Relaxed structures from a DFT study of the gas-phase abstraction WH2Cp2 + H → WHCp2 + H2

They can include metastable forms and fragments. Learned potentials proposed many of the starting structures.

The products' complex (10 C, 13 H and 1 W atoms, doublet), relaxed in ωB97X-D3(BJ):
24
pbc="F F F"
W -0.29 -0.247 -0.103
C 1.138 -0.467 -1.79
H 1.998 -1.134 -1.76
C 1.118 0.916 -1.374
H 1.959 1.484 -0.982
C -0.184 1.439 -1.683
H -0.529 2.457 -1.505
C -0.944 0.397 -2.276
H -1.982 0.476 -2.593
C -0.151 -0.778 -2.347
H -0.461 -1.733 -2.766
C 0.878 -0.122 1.787
H 1.738 0.531 1.926
C -0.477 0.173 2.164
H -0.841 1.113 2.577
C -1.26 -0.984 1.916
H -2.335 -1.062 2.074
C -0.431 -2.007 1.387
H -0.751 -3.011 1.113
C 0.906 -1.483 1.303
H 1.792 -2.039 1.001
H 0.411 2.816 0.958
H -1.994 -0.218 -0.223
H 0.691 3.483 1.198
